Relaxed structures: Fm-3m ScB12(110) on Pnma GeS(001)

2 cells of ScB12(110) on 2 of GeS(001), with [001] along [010]; the film is strained by +0.5% and −2.6% in the plane and +0.7% along its normal. The learned potential PET-MAD placed the film on the substrate, for up to three pairs of terminations. DFT then relaxed up to 6 Å on each side of the interface, with the rest of the substrate held and the rest of the film rigid, and the same atoms of each slab alone.

The interface (96 B, 40 Ge, 40 S and 8 Sc atoms), relaxed in r2SCAN+rVV10:
184
Lattice="7.2042 0 0 0 10.5188 0 0 0 46.08" pbc="T T F"
Ge 2.708 0.469 6.692
Ge 6.31 0.469 6.692
S 0.908 1.477 7.962
S 4.51 1.477 7.962
S 2.705 8.924 7.976
S 6.307 8.924 7.976
Ge 0.899 3.919 8.45
Ge 4.501 3.919 8.45
Ge 0.903 9.251 9.571
Ge 4.505 9.251 9.571
S 2.7 3.632 10.028
S 6.302 3.632 10.028
S 0.902 6.888 10.154
S 4.505 6.888 10.154
Ge 2.708 1.262 10.758
Ge 6.31 1.262 10.758
Ge 2.705 6.58 11.746
Ge 6.307 6.58 11.746
S 0.909 1.608 12.345
S 4.511 1.608 12.345
S 2.702 8.924 12.453
S 6.304 8.924 12.453
Ge 0.9 3.96 13.002
Ge 4.503 3.96 13.002
Ge 0.9 9.219 14.048
Ge 4.503 9.219 14.048
S 2.702 3.664 14.597
S 6.304 3.664 14.597
S 0.9 6.854 14.658
S 4.503 6.854 14.658
Ge 2.702 1.299 15.207
Ge 6.304 1.299 15.207
Ge 2.702 6.559 16.253
Ge 6.304 6.559 16.253
S 0.9 1.595 16.802
S 4.503 1.595 16.802
S 2.702 8.924 16.863
S 6.304 8.924 16.863
Ge 0.9 3.96 17.411
Ge 4.503 3.96 17.411
Ge 0.9 9.219 18.458
Ge 4.503 9.219 18.458
S 2.702 3.664 19.006
S 6.304 3.664 19.006
S 0.9 6.854 19.067
S 4.503 6.854 19.067
Ge 2.702 1.299 19.616
Ge 6.304 1.299 19.616
Ge 2.702 6.559 20.663
Ge 6.304 6.559 20.663
S 0.9 1.595 21.211
S 4.503 1.595 21.211
S 2.702 8.924 21.272
S 6.304 8.924 21.272
Ge 0.9 3.96 21.821
Ge 4.503 3.96 21.821
Ge 0.9 9.219 22.867
Ge 4.503 9.219 22.867
S 2.725 3.64 23.412
S 6.309 3.638 23.439
S 4.479 6.929 23.492
S 0.88 6.907 23.622
Ge 2.793 1.264 23.887
Ge 6.38 1.252 23.937
Ge 2.721 6.251 25.044
Ge 6.256 6.269 25.09
S 1.026 1.325 25.448
S 4.594 1.226 25.534
S 2.625 8.388 26.408
S 6.195 8.511 26.545
Ge 5.364 2.72 27.181
S 0.876 5.594 27.209
Ge 1.185 2.335 27.648
S 4.496 5.693 27.572
Ge 0.81 7.793 27.872
Ge 4.349 8.036 27.939
S 2.117 0.362 28.292
Ge 3.305 3.922 28.673
S 5.62 0.953 28.76
Ge 6.456 5.127 28.765
B 0.497 7.968 30.018
B 4.402 8.6 30
B 2.154 0.233 30.147
B 6.556 6.719 30.079
B 6.709 1.588 30.232
B 6.732 3.589 30.197
B 2.275 4.96 30.199
B 4.756 1.603 30.321
B 4.693 3.525 30.32
B 5.922 8.282 30.578
B 1.241 6.349 30.8
B 4.95 6.969 30.778
B 1.296 9.307 30.819
B 3.138 9.419 30.817
B 0.78 4.56 31.038
B 3.358 6.221 30.967
B 0.728 0.569 31.064
B 3.551 0.632 31.125
B 5.76 2.618 31.207
B 3.564 4.489 31.23
B 2.13 1.67 31.434
B 2.143 3.48 31.467
Sc 5.758 0.082 32.078
Sc 5.746 4.981 32.081
B 2.216 6.952 32.204
B 2.209 8.713 32.223
B 5.69 7.855 32.376
B 0.779 5.96 32.518
B 0.787 9.713 32.527
B 3.539 9.778 32.557
B 3.524 5.883 32.682
B 1.123 0.925 32.769
B 3.134 0.955 32.803
B 1.148 4.218 32.779
B 5.754 2.615 32.867
B 3.066 4.173 32.878
B 6.755 6.858 33.397
B 6.799 8.774 33.422
B 4.743 6.847 33.451
B 4.7 8.814 33.46
B 4.43 1.695 33.645
B 7.077 1.705 33.639
B 7.12 3.417 33.636
B 2.115 5.458 33.59
B 2.147 10.244 33.574
B 4.366 3.4 33.66
B 5.756 0.794 34.408
B 5.757 4.245 34.45
B 5.778 5.939 34.482
B 5.772 9.62 34.539
Sc 2.148 2.478 34.705
Sc 2.159 7.755 34.738
B 4.469 3.418 35.336
B 7.053 3.418 35.337
B 4.469 8.677 35.336
B 7.053 8.678 35.337
B 2.159 0.017 35.351
B 4.637 1.66 35.409
B 6.884 1.66 35.406
B 2.159 5.277 35.351
B 4.637 6.919 35.409
B 6.884 6.919 35.406
B 0.833 0.749 36.218
B 3.486 0.749 36.223
B 1.011 4.239 36.228
B 3.306 4.239 36.225
B 0.833 6.008 36.218
B 3.486 6.008 36.223
B 1.011 9.498 36.228
B 3.306 9.498 36.225
B 5.761 2.75 36.289
B 5.761 8.009 36.289
Sc 5.76 5.191 36.893
Sc 5.76 10.451 36.893
B 2.158 1.524 37.122
B 2.161 3.234 37.089
B 2.158 6.783 37.122
B 2.161 8.493 37.089
B 0.753 0.703 37.964
B 3.565 0.707 37.968
B 5.764 2.92 38.019
B 0.753 5.963 37.964
B 3.565 5.966 37.968
B 5.764 8.18 38.019
B 1.183 4.175 38.143
B 3.136 4.177 38.143
B 1.183 9.434 38.143
B 3.136 9.436 38.143
B 2.159 0.219 38.704
B 2.159 5.478 38.704
B 4.738 1.675 38.842
B 6.786 1.672 38.838
B 4.738 6.935 38.842
B 6.786 6.931 38.838
B 4.36 3.315 38.995
B 7.164 3.31 39.003
B 4.36 8.574 38.995
B 7.164 8.57 39.003
B 5.754 0.482 39.415
Sc 2.155 2.362 39.415
B 5.764 4.143 39.382
B 5.754 5.741 39.415
Sc 2.155 7.621 39.415
B 5.764 9.402 39.382

The strained slab of Fm-3m ScB12(110) alone (96 B and 8 Sc atoms), relaxed in r2SCAN+rVV10:
104
Lattice="7.2042 0 0 0 10.5188 0 0 0 22.4" pbc="T T F"
B 4.989 3.416 6.573
B 6.674 3.416 6.574
B 0.027 7.118 6.646
B 4.431 7.118 6.645
B 4.99 8.669 6.571
B 6.674 8.669 6.572
B 0.019 1.864 6.655
B 4.439 1.864 6.655
B 2.229 4.762 6.758
B 2.23 10.034 6.773
B 1.194 6.093 7.144
B 3.265 6.093 7.143
B 1.158 0.82 7.173
B 3.301 0.82 7.173
B 0.759 4.292 7.287
B 3.7 4.293 7.287
B 0.758 9.546 7.281
B 3.702 9.546 7.281
B 5.831 2.17 7.526
B 5.831 7.413 7.511
B 2.23 3.513 7.982
B 2.23 8.777 7.996
B 2.229 1.835 8.06
B 2.23 7.102 8.076
Sc 5.832 5.186 8.165
Sc 5.832 10.452 8.153
B 0.897 4.367 9.034
B 3.563 4.368 9.033
B 0.891 9.632 9.032
B 3.568 9.633 9.031
B 1.272 0.924 9.198
B 3.187 0.924 9.198
B 5.831 2.175 9.216
B 1.267 6.178 9.194
B 3.192 6.179 9.194
B 5.831 7.428 9.206
B 4.731 3.463 9.907
B 6.933 3.462 9.907
B 4.742 8.723 9.901
B 6.922 8.723 9.901
B 2.23 4.969 9.984
B 2.23 10.225 9.982
B 0.036 1.729 10.067
B 4.422 1.73 10.069
B 0.035 6.988 10.062
B 4.423 6.989 10.064
B 5.831 0.834 10.671
B 5.831 6.092 10.671
B 5.832 4.352 10.858
B 5.832 9.613 10.862
Sc 2.229 2.532 11.033
Sc 2.229 7.774 11.043
B 4.54 3.383 11.727
B 7.123 3.384 11.729
B 2.23 5.242 11.743
B 4.54 8.642 11.727
B 7.123 8.643 11.729
B 2.23 10.501 11.743
B 4.707 1.625 11.801
B 6.955 1.625 11.798
B 4.707 6.884 11.801
B 6.955 6.885 11.798
B 0.903 0.714 12.61
B 3.556 0.714 12.614
B 1.082 4.204 12.62
B 3.377 4.204 12.617
B 0.903 5.973 12.61
B 3.556 5.973 12.614
B 1.082 9.463 12.62
B 3.377 9.463 12.617
B 5.831 2.715 12.681
B 5.831 7.975 12.681
Sc 5.83 5.156 13.285
Sc 5.83 10.416 13.285
B 2.229 1.489 13.514
B 2.232 3.199 13.48
B 2.229 6.749 13.514
B 2.232 8.458 13.48
B 0.824 0.669 14.356
B 3.636 0.672 14.36
B 5.835 2.885 14.411
B 0.824 5.928 14.356
B 3.636 5.931 14.36
B 5.835 8.145 14.411
B 1.254 4.14 14.534
B 3.207 4.142 14.534
B 1.254 9.399 14.534
B 3.207 9.401 14.534
B 2.229 0.184 15.096
B 2.229 5.443 15.096
B 4.809 1.641 15.234
B 6.857 1.637 15.23
B 4.809 6.9 15.234
B 6.857 6.896 15.23
B 0.031 3.276 15.395
B 4.431 3.28 15.386
B 0.031 8.535 15.395
B 4.431 8.54 15.386
B 5.825 0.447 15.807
Sc 2.226 2.327 15.807
B 5.835 4.108 15.773
B 5.825 5.706 15.807
Sc 2.226 7.587 15.807
B 5.835 9.367 15.773

The interface (96 B, 40 Ge, 40 S and 8 Sc atoms), relaxed in r2SCAN+rVV10:
184
Lattice="7.2042 0 0 0 10.5188 0 0 0 46.08" pbc="T T F"
Ge 2.708 0.469 6.563
Ge 6.31 0.469 6.563
S 0.908 1.477 7.832
S 4.51 1.477 7.832
S 2.705 8.924 7.846
S 6.307 8.924 7.846
Ge 0.899 3.919 8.321
Ge 4.501 3.919 8.321
Ge 0.903 9.251 9.441
Ge 4.505 9.251 9.441
S 2.7 3.632 9.899
S 6.302 3.632 9.899
S 0.902 6.888 10.024
S 4.505 6.888 10.024
Ge 2.708 1.262 10.629
Ge 6.31 1.262 10.629
Ge 2.705 6.58 11.617
Ge 6.307 6.58 11.617
S 0.909 1.608 12.216
S 4.511 1.608 12.216
S 2.702 8.924 12.324
S 6.304 8.924 12.324
Ge 0.9 3.96 12.873
Ge 4.503 3.96 12.873
Ge 0.9 9.219 13.919
Ge 4.503 9.219 13.919
S 2.702 3.664 14.468
S 6.304 3.664 14.468
S 0.9 6.854 14.529
S 4.503 6.854 14.529
Ge 2.702 1.299 15.077
Ge 6.304 1.299 15.077
Ge 2.702 6.559 16.124
Ge 6.304 6.559 16.124
S 0.9 1.595 16.673
S 4.503 1.595 16.673
S 2.702 8.924 16.733
S 6.304 8.924 16.733
Ge 0.9 3.96 17.282
Ge 4.503 3.96 17.282
Ge 0.9 9.219 18.329
Ge 4.503 9.219 18.329
S 2.702 3.664 18.877
S 6.304 3.664 18.877
S 0.9 6.854 18.938
S 4.503 6.854 18.938
Ge 2.702 1.299 19.487
Ge 6.304 1.299 19.487
Ge 2.702 6.559 20.533
Ge 6.304 6.559 20.533
S 0.9 1.595 21.082
S 4.503 1.595 21.082
S 2.702 8.924 21.143
S 6.304 8.924 21.143
Ge 0.9 3.96 21.691
Ge 4.503 3.96 21.691
Ge 0.9 9.219 22.738
Ge 4.503 9.219 22.738
S 2.7 3.671 23.278
S 6.322 3.689 23.274
S 4.459 6.836 23.449
S 0.851 6.936 23.416
Ge 3.05 1.478 24.135
Ge 6.043 1.477 24.124
Ge 2.617 6.309 24.963
Ge 6.271 6.344 24.984
S 0.939 1.121 25.152
S 4.582 2.599 25.848
S 2.747 8.507 26.085
S 6.07 8.562 26.106
Ge 0.988 2.462 27.11
S 4.408 5.613 27.31
Ge 4.399 7.879 27.638
Ge 0.806 8.641 27.605
S 0.795 6.238 27.804
S 2.635 0.831 28.009
S 6.609 0.903 28.116
Ge 4.611 2.07 28.122
Ge 6.184 4.692 28.725
Ge 2.745 4.55 28.853
B 4.412 8.359 29.642
B 4.384 3.146 29.904
B 4.428 9.907 30.045
Sc 1.111 1.102 30.098
Sc 0.833 6.777 30.244
B 4.437 4.821 30.37
B 3.001 5.73 30.683
B 5.857 5.74 30.658
B 3.374 7.436 30.837
B 5.462 7.448 30.83
B 0.809 3.429 30.967
B 3.479 0.405 31.107
B 5.337 0.417 31.063
B 3.464 2.258 31.115
B 5.323 2.283 31.102
B 0.823 9.329 31.078
B 1.766 4.822 31.589
B 7.069 4.827 31.579
B 4.429 6.173 31.643
B 2.136 8.266 31.785
B 6.696 8.276 31.785
B 2.221 9.998 31.841
B 6.618 10.019 31.787
B 2.215 3.134 31.933
B 6.596 3.146 31.924
B 4.423 1.335 32.15
B 0.805 2.141 32.349
B 0.813 0.361 32.43
B 0.813 7.377 32.655
B 0.812 5.656 32.769
Sc 4.418 9.135 32.831
Sc 4.407 3.706 32.941
B 2.126 4.63 33.415
B 6.693 4.62 33.403
B 4.42 6.397 33.394
B 1.818 2.874 33.645
B 7.003 2.87 33.64
B 2.017 8.232 33.602
B 6.81 8.231 33.601
B 1.986 10.058 33.629
B 6.835 10.052 33.606
B 4.417 1.317 33.763
B 3.274 5.493 34.372
B 5.555 5.488 34.373
B 3.214 7.313 34.37
B 5.623 7.308 34.376
B 3.183 0.306 34.517
B 5.646 0.3 34.509
B 3.042 2.056 34.514
B 5.79 2.052 34.518
B 0.806 4.027 34.455
B 0.808 9.152 34.516
Sc 0.812 1.135 35.366
B 4.419 2.923 35.367
B 4.414 4.602 35.365
Sc 0.812 6.394 35.366
B 4.419 8.183 35.367
B 4.414 9.861 35.365
B 3.067 2.015 36.199
B 5.765 2.016 36.203
B 0.812 3.956 36.239
B 3.067 7.274 36.199
B 5.765 7.276 36.203
B 0.812 9.215 36.239
B 3.293 0.249 36.297
B 5.539 0.252 36.292
B 3.293 5.509 36.297
B 5.539 5.511 36.292
B 4.415 1.413 37.075
B 1.833 2.829 37.06
B 7.001 2.827 37.07
B 4.415 6.673 37.075
B 1.833 8.088 37.06
B 7.001 8.087 37.07
B 2.131 4.618 37.155
B 6.702 4.623 37.153
B 2.131 9.878 37.155
B 6.702 9.882 37.153
Sc 4.414 3.75 37.827
Sc 4.414 9.01 37.827
B 0.814 0.162 38.219
B 0.824 1.85 38.166
B 0.814 5.421 38.219
B 0.824 7.109 38.166
B 4.404 1.552 38.801
B 4.404 6.811 38.801
B 2.274 4.62 38.91
B 6.555 4.623 38.904
B 2.274 9.879 38.91
B 6.555 9.882 38.904
B 7.091 2.865 39.233
B 7.091 8.125 39.233
B 1.725 2.865 39.259
B 1.725 8.125 39.259
B 2.88 1.756 39.509
B 5.92 1.777 39.509
B 2.88 7.015 39.509
B 5.92 7.036 39.509
B 3.592 0.226 39.568
B 5.238 0.234 39.567
B 0.809 4.246 39.576
B 3.592 5.485 39.568
B 5.238 5.493 39.567
B 0.809 9.506 39.576

The strained slab of Fm-3m ScB12(110) alone (96 B and 8 Sc atoms), relaxed in r2SCAN+rVV10:
104
Lattice="7.2042 0 0 0 10.5188 0 0 0 22.4" pbc="T T F"
Sc 1.362 1.169 6.495
Sc 0.795 6.453 6.511
B 4.465 3.244 6.625
B 4.429 9.623 6.629
B 4.385 4.821 6.688
B 4.392 8.044 6.674
B 2.95 5.621 7.003
B 5.843 5.619 7.008
B 2.947 7.259 7.023
B 5.843 7.259 7.012
B 0.788 3.329 7.23
B 0.786 9.525 7.29
B 3.479 0.28 7.425
B 5.338 0.277 7.406
B 3.474 2.073 7.424
B 5.347 2.056 7.391
B 4.396 6.457 7.791
B 1.737 4.694 7.864
B 7.059 4.697 7.87
B 1.742 8.165 7.913
B 7.051 8.159 7.919
B 2.191 3.014 8.193
B 6.597 3.03 8.196
B 6.59 9.845 8.218
B 2.198 9.862 8.207
B 4.427 1.177 8.494
B 0.796 0.281 8.72
B 0.793 2.05 8.686
B 0.798 5.518 9.15
B 0.798 7.271 9.124
Sc 4.398 3.574 9.213
Sc 4.402 9.188 9.213
B 4.406 6.475 9.553
B 2.168 4.548 9.669
B 6.629 4.542 9.664
B 2.089 8.26 9.766
B 6.705 8.275 9.758
B 1.825 2.821 9.933
B 6.975 2.82 9.933
B 1.95 10.021 9.94
B 6.857 10.027 9.945
B 4.408 1.212 10.085
B 3.377 5.451 10.548
B 5.429 5.448 10.553
B 3.242 7.316 10.615
B 5.567 7.32 10.619
B 0.798 4.034 10.696
B 3.131 0.287 10.847
B 3.049 2.029 10.802
B 5.761 2.03 10.808
B 0.799 9.04 10.786
B 5.678 0.29 10.851
Sc 0.801 1.106 11.655
B 4.408 2.895 11.656
B 4.402 4.573 11.653
Sc 0.801 6.365 11.655
B 4.408 8.154 11.656
B 4.402 9.833 11.653
B 3.056 1.987 12.487
B 5.754 1.988 12.491
B 0.801 3.927 12.527
B 3.056 7.246 12.487
B 5.754 7.247 12.491
B 0.801 9.187 12.527
B 3.282 0.221 12.586
B 5.527 0.223 12.581
B 3.282 5.48 12.586
B 5.527 5.482 12.581
B 1.821 2.8 13.348
B 1.821 8.06 13.348
B 4.404 1.385 13.363
B 6.99 2.799 13.358
B 2.119 4.59 13.444
B 6.691 4.594 13.441
B 4.404 6.644 13.363
B 6.99 8.058 13.358
B 2.119 9.849 13.444
B 6.691 9.854 13.441
Sc 4.403 3.722 14.115
Sc 4.403 8.981 14.115
B 0.803 0.133 14.508
B 0.813 1.821 14.455
B 0.803 5.393 14.508
B 0.813 7.081 14.455
B 4.393 1.523 15.089
B 4.393 6.782 15.089
B 2.263 4.591 15.198
B 6.544 4.594 15.192
B 2.263 9.851 15.198
B 6.544 9.853 15.192
B 1.714 2.837 15.548
B 7.08 2.837 15.522
B 1.714 8.096 15.548
B 7.08 8.096 15.522
B 2.869 1.727 15.797
B 5.909 1.748 15.797
B 2.869 6.987 15.797
B 5.909 7.008 15.797
B 3.581 0.197 15.856
B 5.227 0.205 15.855
B 0.798 4.218 15.864
B 3.581 5.456 15.856
B 5.227 5.464 15.855
B 0.798 9.477 15.864
